Relaxed point defects in Rb2Ag2HfTe4 (P42/mcm)

Each is one defect in a periodic cell, named by the atoms that it adds and removes. Nearby atoms may have rearranged, and its site needn't be the most stable one. Unless it was free, the lattice is the bulk crystal's, which may come from another functional.

One interstitial H atom (Ag16HHf8Rb16Te32, charge +1), loosely relaxed in r2SCAN:
73
Lattice="13.042 0 0 0 13.042 0 0 0 15.0677" pbc="T T T"
H 1.255 1.247 0.735
Te 8.08 1.561 2.127
Te 4.962 4.96 2.124
Te 11.45 4.996 2.095
Te 1.561 8.078 2.126
Te 4.997 11.448 2.093
Te 11.587 11.585 2.08
Te 8.082 8.08 2.156
Te 1.745 1.744 2.287
Ag 9.788 0.001 3.729
Hf 13.033 6.525 3.74
Ag 0.002 9.786 3.73
Hf 6.528 13.03 3.739
Hf 0.009 0.005 3.816
Ag 6.502 3.249 3.756
Ag 12.883 3.302 3.757
Ag 3.252 6.502 3.753
Hf 6.515 6.511 3.765
Ag 9.774 6.521 3.789
Ag 6.522 9.771 3.788
Ag 3.304 12.883 3.756
Te 4.919 1.518 5.35
Te 1.524 4.913 5.346
Te 11.48 1.533 5.407
Te 8.062 4.948 5.395
Te 4.952 8.058 5.396
Te 11.508 8.087 5.384
Te 1.537 11.478 5.407
Te 8.089 11.505 5.383
Rb 4.858 4.855 7.548
Rb 8.175 8.173 7.529
Rb 1.676 1.673 7.614
Rb 8.146 1.681 7.558
Rb 11.362 4.87 7.559
Rb 1.683 8.143 7.559
Rb 11.35 11.347 7.609
Rb 4.873 11.359 7.558
Te 4.937 1.545 9.687
Te 11.502 1.553 9.703
Te 1.548 4.932 9.686
Te 8.075 4.965 9.663
Te 4.969 8.072 9.663
Te 11.491 8.065 9.659
Te 1.555 11.499 9.702
Te 8.069 11.492 9.654
Ag 6.512 3.262 11.284
Ag 3.266 6.507 11.282
Hf 6.523 6.521 11.293
Ag 9.779 6.52 11.293
Hf 13.039 6.511 11.292
Ag 6.529 9.775 11.288
Ag 13.031 9.772 11.297
Hf 6.516 13.036 11.292
Ag 9.778 13.026 11.297
Hf 13.032 13.029 11.341
Ag 0.003 3.247 11.356
Ag 3.251 13.039 11.354
Te 8.079 1.562 12.902
Te 4.966 4.962 12.92
Te 11.477 4.976 12.934
Te 1.566 8.071 12.902
Te 8.083 8.079 12.919
Te 4.983 11.469 12.931
Te 11.461 11.455 12.933
Te 1.54 1.532 13.029
Rb 4.952 1.676 14.993
Rb 11.239 1.719 14.963
Rb 1.682 4.948 14.992
Rb 11.356 8.184 15.033
Rb 1.725 11.232 14.959
Rb 8.189 11.353 15.034
Rb 8.159 4.889 15.053
Rb 4.893 8.155 15.054

One interstitial H atom (Ag16HHf8Rb16Te32, charge -1), loosely relaxed in r2SCAN:
73
Lattice="13.042 0 0 0 13.042 0 0 0 15.0677" pbc="T T T"
Rb 4.815 1.651 0.044
Rb 1.652 4.816 0.044
Rb 8.205 4.836 0.014
Rb 4.838 8.203 0.015
Rb 11.413 1.615 0.077
Rb 11.385 8.248 0.067
Rb 1.616 11.413 0.076
Rb 8.25 11.385 0.065
Te 1.546 1.551 2.002
Te 8.077 1.548 2.129
Te 4.964 4.964 2.129
Te 11.474 4.969 2.131
Te 1.547 8.081 2.133
Te 8.072 8.073 2.134
Te 4.968 11.473 2.128
Te 11.544 11.543 2.13
Ag 3.252 0.02 3.724
Ag 0.018 3.255 3.739
Ag 6.526 3.254 3.75
Ag 3.256 6.527 3.748
Hf 6.517 6.515 3.761
Ag 9.775 6.515 3.761
Hf 13.034 6.523 3.762
Ag 6.513 9.774 3.762
Ag 13.032 9.82 3.762
Hf 6.523 13.032 3.759
Ag 9.818 13.031 3.755
Hf 0.12 0.123 3.981
H 1.261 1.271 4.913
Te 4.975 1.553 5.381
Te 11.345 1.622 5.435
Te 1.557 4.977 5.385
Te 8.066 4.962 5.395
Te 4.964 8.064 5.396
Te 11.47 8.071 5.387
Te 1.626 11.354 5.435
Te 8.072 11.469 5.384
Rb 1.625 1.625 7.479
Rb 8.189 1.652 7.497
Rb 4.834 4.833 7.514
Rb 11.387 4.829 7.502
Rb 1.652 8.193 7.497
Rb 8.196 8.194 7.511
Rb 4.832 11.387 7.501
Rb 11.392 11.392 7.48
Te 4.976 1.555 9.663
Te 11.477 1.551 9.667
Te 1.555 4.977 9.661
Te 8.073 4.969 9.667
Te 4.969 8.073 9.668
Te 11.485 8.07 9.666
Te 1.549 11.479 9.663
Te 8.07 11.485 9.665
Hf 6.521 -0.001 11.301
Ag 6.525 3.259 11.304
Ag 13.04 3.262 11.283
Hf 0 6.521 11.301
Ag 3.26 6.522 11.304
Hf 6.521 6.521 11.302
Ag 9.783 6.517 11.306
Ag 0.001 9.777 11.301
Ag 6.52 9.782 11.306
Ag 3.264 13.035 11.284
Ag 9.778 13.038 11.302
Hf 13.04 13.04 11.29
Te 1.564 1.56 12.895
Te 8.078 1.554 12.933
Te 4.965 4.962 12.931
Te 11.489 4.961 12.93
Te 1.557 8.075 12.934
Te 8.08 8.077 12.932
Te 4.963 11.485 12.93
Te 11.483 11.479 12.918
